Relaxed surfaces of Ag2ZrSe2O6F2 (Cmce)

Miller indices refer to the conventional cell with roughly a = 7.4 Å, b = 31.5 Å, c = 6.3 Å. A slab's termination, or an adsorbate's site, needn't be the most stable one. Unless it was free, the lattice is the bulk crystal's, which may come from another functional.

A (010) slab (8 Ag, 8 F, 24 O, 8 Se and 4 Zr atoms), relaxed in r2SCAN:
52
Lattice="6.2913 0 0 0 7.4049 0 0 0 29.7922" pbc="T T F"
O 5.89 0 7.514
Ag 4.718 1.851 7.545
O 3.547 3.702 7.514
Ag 4.718 5.554 7.545
Se 0.58 0 8.948
Se 2.566 3.702 8.948
O 6.223 1.358 9.721
O 3.214 2.344 9.721
O 3.214 5.061 9.721
O 6.223 6.046 9.721
F 3.91 0 10.312
F 5.527 3.702 10.312
Zr 4.718 1.851 11.196
Zr 4.718 5.554 11.196
F 5.475 0 12.056
F 3.962 3.702 12.056
Se 2.09 0 12.505
Se 1.055 3.702 12.505
O 3.175 1.352 12.568
O 6.262 2.35 12.568
O 6.262 5.054 12.568
O 3.175 6.053 12.568
O 1.622 0 14.115
O 1.524 3.702 14.115
Ag 0 1.656 14.896
Ag 3.146 2.046 14.896
Ag 3.146 5.359 14.896
Ag 0 5.749 14.896
O 4.67 0 15.677
O 4.767 3.702 15.677
O 3.117 1.352 17.224
O 0.029 2.35 17.224
O 0.029 5.054 17.224
O 3.117 6.053 17.224
Se 4.201 0 17.287
Se 5.236 3.702 17.287
F 0.816 0 17.736
F 2.33 3.702 17.736
Zr 1.573 1.851 18.596
Zr 1.573 5.554 18.596
F 2.381 0 19.48
F 0.764 3.702 19.48
O 0.068 1.358 20.071
O 3.077 2.344 20.071
O 3.077 5.061 20.071
O 0.068 6.046 20.071
Se 5.711 0 20.844
Se 3.726 3.702 20.844
Ag 1.573 1.851 22.247
Ag 1.573 5.554 22.247
O 0.401 0 22.278
O 2.745 3.702 22.278

A (021) slab (16 Ag, 16 F, 48 O, 16 Se and 8 Zr atoms), relaxed in r2SCAN with the first 46 atoms held:
104
Lattice="7.4049 0 0 3.7025 16.9245 0 0 0 28.8749" pbc="T T F"
F 7.405 16.422 11.897
F 7.405 8.272 12.08
O 3.702 5.185 12.177
O 2.353 7.391 12.317
O 5.052 7.391 12.317
O 5.058 15.599 12.329
O 9.752 15.599 12.329
F 7.405 0.996 12.555
F 3.702 9.81 12.638
Ag 1.851 3.872 12.778
Ag 5.554 3.872 12.778
Se 3.702 6.639 13.057
O 3.702 13.572 13.181
O 2.353 1.47 13.334
O 5.052 1.47 13.334
O 7.405 13.508 13.34
Se 3.702 15.242 13.347
O 6.05 10.107 13.519
O 8.76 10.107 13.519
O 7.405 4.407 14.12
Se 3.702 1.503 14.389
Ag 5.333 12.247 14.437
Ag 9.477 12.247 14.437
Se 7.405 14.831 14.374
Se 7.405 6.067 14.486
Se 7.405 9.664 14.501
O 3.702 3.162 14.755
O 6.05 14.387 15.356
O 8.76 14.387 15.356
O 1.35 6.1 15.54
O 6.055 6.1 15.54
Se 3.702 9.252 15.528
O 7.405 10.986 15.534
O 3.702 10.922 15.694
Se 7.405 0.931 15.818
Ag 1.851 3.698 16.097
Ag 5.554 3.698 16.097
F 3.702 14.685 16.237
F 3.702 6.574 16.32
O 2.347 8.895 16.545
O 5.058 8.895 16.545
O 1.35 0.179 16.558
O 6.055 0.179 16.558
O 7.405 2.384 16.698
F 7.405 16.223 16.795
F 7.405 8.072 16.978
O 7.405 14.993 8.106
Se 7.405 16.65 8.538
Se 7.405 8.259 8.713
O 7.405 6.587 8.791
Ag 5.544 14.25 9.159
Ag 9.266 14.25 9.159
O 3.702 13.144 9.409
O 6.036 16.584 9.543
O 8.774 16.584 9.543
Se 3.702 11.441 9.642
O 6.052 8.61 9.705
O 8.758 8.61 9.705
Se 7.405 3.162 9.926
F 7.405 0.061 10.399
F 3.702 9.015 10.472
O 1.366 2.406 10.589
O 6.039 2.406 10.589
Ag 1.589 6.117 10.571
Ag 5.816 6.117 10.571
O 5.045 11.336 10.696
O 9.764 11.336 10.696
F 3.702 1.588 10.904
O 7.405 4.514 10.946
F 7.405 10.489 11.195
Zr 1.854 0.555 11.472
Zr 5.551 0.555 11.472
Zr 5.57 9.38 11.62
Zr 9.24 9.38 11.62
Ag 5.775 13.211 11.773
Ag 9.035 13.211 11.773
Zr 5.552 15.08 17.371
Zr 9.258 15.08 17.371
Zr 1.832 7.026 17.489
Zr 5.573 7.026 17.489
Ag 5.78 10.897 17.686
Ag 9.03 10.897 17.686
F 7.405 14.039 17.73
F 7.405 5.931 17.904
O 2.356 5.009 18.056
O 5.049 5.009 18.056
O 5.052 13.208 18.137
O 9.758 13.208 18.137
Ag 2.236 1.47 18.271
Ag 5.169 1.47 18.271
F 3.702 15.538 18.414
F 3.702 7.309 18.558
O 3.702 2.985 18.936
Se 3.702 4.653 19.058
O 3.702 11.196 19.065
O 6.056 15.998 19.145
O 8.754 15.998 19.145
O 7.405 10.205 19.206
Se 3.702 12.833 19.183
O 6.056 7.912 19.272
O 8.754 7.912 19.272
Se 7.405 8.719 19.97
Se 7.405 16.121 20.238
O 3.702 0.807 20.491

A (131) slab (24 Ag, 24 F, 72 O, 24 Se and 12 Zr atoms), relaxed in r2SCAN with the first 54 atoms held:
156
Lattice="9.7167 0 0 1.2519 17.2795 0 0 0 27.919" pbc="T T F"
F 6.753 12.227 11.7
O 6.928 4.534 11.939
O 2.144 4.571 11.86
Se 8.658 4.469 11.971
Zr 5.569 2.894 12.105
F 5.671 10.21 12.177
F 7.537 1.926 12.258
O 8.961 6.082 12.318
Ag 1.56 6.863 12.446
Ag 6.418 6.863 12.446
Ag 4.784 14.955 12.353
O 2.695 16.028 12.403
O 5.038 0.906 12.733
O 4.253 12.534 12.783
Ag 9.642 15.931 12.8
Se 1.623 0.361 12.909
O 9.685 0.802 12.96
O 4.102 7.47 12.953
Zr 7.605 10.712 13.047
O 8.9 12.43 13.01
O 6.872 15.694 13.132
F 9.539 9.725 13.237
Se 10.555 12.757 13.31
Se 2.479 3.822 13.384
O 4.209 3.84 13.455
O 8.993 3.804 13.535
O 7.002 8.805 13.798
O 2.069 8.768 13.877
Se 3.8 8.787 13.948
Se 6.693 17.131 14.022
F 6.456 2.883 14.096
O 10.375 14.194 14.2
O 7.096 0.178 14.323
Zr 8.39 1.896 14.285
O 2.176 5.139 14.379
O 6.311 11.806 14.372
Se 4.656 12.248 14.424
O 2.025 0.074 14.549
Ag 7.605 13.957 14.533
O 1.241 11.703 14.599
Ag 4.719 5.746 14.886
Ag 9.577 5.746 14.886
O 4.835 13.86 14.929
O 7.035 6.526 15.014
Ag 2.747 14.933 14.979
F 8.458 10.682 15.074
F 0.607 2.398 15.156
Zr 0.71 9.714 15.227
Se 7.337 8.14 15.361
O 9.068 8.074 15.393
O 4.135 8.038 15.473
F 9.243 0.382 15.632
F 2.679 10.231 16.06
O 7.787 2.575 16.219
F 1.805 12.298 6.907
O 1.186 6.487 7.302
Se 2.984 6.585 7.474
O 5.606 6.871 7.503
O 3.02 8.196 7.835
O 5.499 0.837 7.947
F 1.791 3.979 7.945
Zr 9.707 5.046 8.085
Ag 10.328 8.699 8.243
O 8.031 6.027 8.279
Ag 8.693 17.004 8.327
O 8.964 3.164 8.392
Ag 5.258 9.011 8.396
Se 5.604 2.39 8.517
O 7.867 14.813 8.54
O 8.173 9.415 8.56
O 9.602 0.567 8.737
O 3.927 2.787 8.657
Se 6.279 5.998 8.746
O 3.226 14.481 8.71
F 3.959 11.749 8.798
Zr 2.091 12.679 8.763
Se 4.948 14.674 8.874
O 3.225 5.883 9.059
Ag 2.696 0.67 9.303
O 10.214 13.793 9.264
O 6.144 10.723 9.529
Se 7.88 10.742 9.52
O 1.304 10.856 9.459
Se 9.362 1.971 9.618
O 4.989 16.11 9.766
F 0.729 5.236 9.884
Se 8.647 14.268 9.897
O 1.286 2.375 9.976
Zr 2.782 3.97 9.952
O 6.31 7.12 9.999
O 6.066 2.112 10.158
O 5.33 13.641 10.174
Ag 1.925 15.992 10.193
Ag 3.882 7.661 10.611
O 1.355 8.529 10.636
O 9.156 15.771 10.561
F 4.664 4.461 10.739
Ag 8.612 7.783 10.745
Ag 7.031 16.937 10.744
F 2.828 12.68 10.761
O 3.418 10.069 10.938
Zr 4.814 11.715 10.91
Se 1.689 10.132 11.007
O 8.248 10.078 11.074
F 3.569 2.411 11.245
O 2.84 2.617 16.246
Se 4.574 2.531 16.311
Zr 1.495 0.938 16.518
F 1.632 8.166 16.518
F 3.481 0.043 16.596
O 4.891 4.164 16.594
O 8.287 14.086 16.641
Ag 10.264 12.932 16.81
Ag 2.286 4.842 16.92
Ag 7.239 4.888 16.911
O 9.899 10.432 17.136
O 2.245 16.263 17.106
O 9.69 5.51 17.222
Ag 5.6 13.828 17.248
O 4.929 10.269 17.336
F 5.416 7.561 17.529
Zr 3.524 8.631 17.451
O 2.618 13.793 17.487
Se 8.476 15.598 17.475
Se 6.582 10.658 17.684
O 6.767 15.844 17.688
Se 8.085 1.84 17.783
O 9.826 1.873 17.824
O 4.903 1.927 17.874
Ag 3.53 11.93 18.204
O 2.94 6.778 18.286
Se 2.656 15.226 18.416
F 2.348 0.993 18.464
Se 9.567 6.653 18.484
O 4.334 15.409 18.545
O 6.315 12.032 18.628
Zr 4.297 0.004 18.703
O 7.792 6.559 18.676
O 2.315 9.828 18.68
O 7.793 3.143 18.764
O 7.038 9.486 18.839
Se 10.358 10.226 18.801
O 9.068 15.043 18.919
Ag 0.781 3.625 19.1
Ag 8.393 12.888 19.143
Ag 5.593 3.854 19.177
O 10.47 11.818 19.252
O 3.086 4.422 19.434
F 6.025 0.385 19.534
Zr 6.293 7.652 19.514
F 4.445 8.663 19.483
O 0.426 5.797 19.778
Se 3.257 6.019 19.839
O 5.017 6.036 19.878
F 4.872 17.249 20.495
F 6.909 7.926 21.296

A (001) slab (16 Ag, 16 F, 48 O, 16 Se and 8 Zr atoms), relaxed in r2SCAN with the first 52 atoms held:
104
Lattice="7.4049 0 0 3.7025 15.7117 0 0 0 29.8733" pbc="T T F"
O 2.353 5.297 11.969
O 5.052 5.297 11.969
Ag 2.072 0 12.133
Ag 5.333 0 12.133
O 1.355 2.328 12.075
O 6.05 2.328 12.075
O 5.058 13.384 12.19
O 9.752 13.384 12.19
O 6.055 10.415 12.296
O 8.755 10.415 12.296
O 3.702 7.396 12.659
F 3.702 11.145 12.844
Se 3.702 5.72 12.936
F 7.405 12.78 12.898
Se 7.405 2.375 13.152
O 7.405 0.763 13.62
Ag 5.554 8.392 13.706
Ag 9.256 8.392 13.706
Zr 5.554 11.961 13.706
Zr 9.256 11.961 13.706
O 3.702 0.763 13.791
Se 3.702 2.375 14.259
Se 7.405 5.72 14.475
F 3.702 12.78 14.514
F 7.405 11.145 14.568
O 7.405 7.396 14.752
O 5.052 10.415 15.115
O 9.758 10.415 15.115
O 6.05 13.384 15.221
O 8.76 13.384 15.221
Ag 1.63 0 15.278
Ag 5.775 0 15.278
O 2.347 2.328 15.336
O 5.058 2.328 15.336
O 1.35 5.297 15.442
O 6.055 5.297 15.442
O 3.702 8.316 15.805
F 7.405 2.932 16.043
F 3.702 4.567 15.989
Se 3.702 9.992 16.082
Se 7.405 13.337 16.298
O 7.405 14.949 16.766
Zr 1.851 3.751 16.851
Zr 5.554 3.751 16.851
Ag 1.851 7.32 16.851
Ag 5.554 7.32 16.851
O 3.702 14.949 16.937
Se 3.702 13.337 17.404
Se 7.405 9.992 17.621
F 3.702 2.932 17.659
F 7.405 4.567 17.713
O 7.405 8.316 17.898
O 3.702 0.917 7.269
Se 3.702 2.431 7.864
Se 7.405 5.85 8.254
O 2.358 2.297 9.001
O 5.047 2.297 9.001
O 7.405 7.372 8.952
Ag 1.937 0.04 9.055
Ag 5.468 0.04 9.055
O 1.357 5.176 9.065
O 6.048 5.175 9.065
O 6.028 13.57 9.068
O 8.782 13.57 9.068
F 7.405 2.84 9.745
F 3.702 4.543 9.691
Se 7.405 13.349 10.017
Zr 1.848 3.685 10.478
Zr 5.557 3.685 10.478
Ag 5.761 7.097 10.696
Ag 9.049 7.098 10.696
O 3.702 14.998 10.673
O 7.405 14.94 10.765
Se 3.702 13.38 11.065
F 3.702 2.911 11.357
F 7.405 4.558 11.361
Se 7.405 9.955 11.369
O 7.405 8.32 11.836
Ag 5.369 0.143 18.19
Ag 2.049 0.167 18.155
O 2.365 5.353 18.264
O 5.02 5.353 18.295
O 1.376 2.373 18.402
O 6.036 2.358 18.395
O 9.718 13.378 18.448
O 5.999 10.396 18.552
O 5.003 13.39 18.579
O 8.652 10.423 18.727
Se 3.678 5.261 19.345
Ag 2.337 8.492 19.339
F 3.63 11.364 19.342
F 7.337 12.961 19.278
Ag 5.155 8.361 19.412
Se 7.407 2.269 19.472
O 7.424 0.649 19.746
Zr 5.623 11.927 19.923
O 3.652 6.824 20.028
Zr 9.164 12.128 20.055
F 7.37 11.397 21.007
O 5.025 10.073 21.135
F 9.178 13.623 21.231
O 9.911 10.879 21.635
O 4.618 12.494 21.639
Se 4.082 10.954 22.252
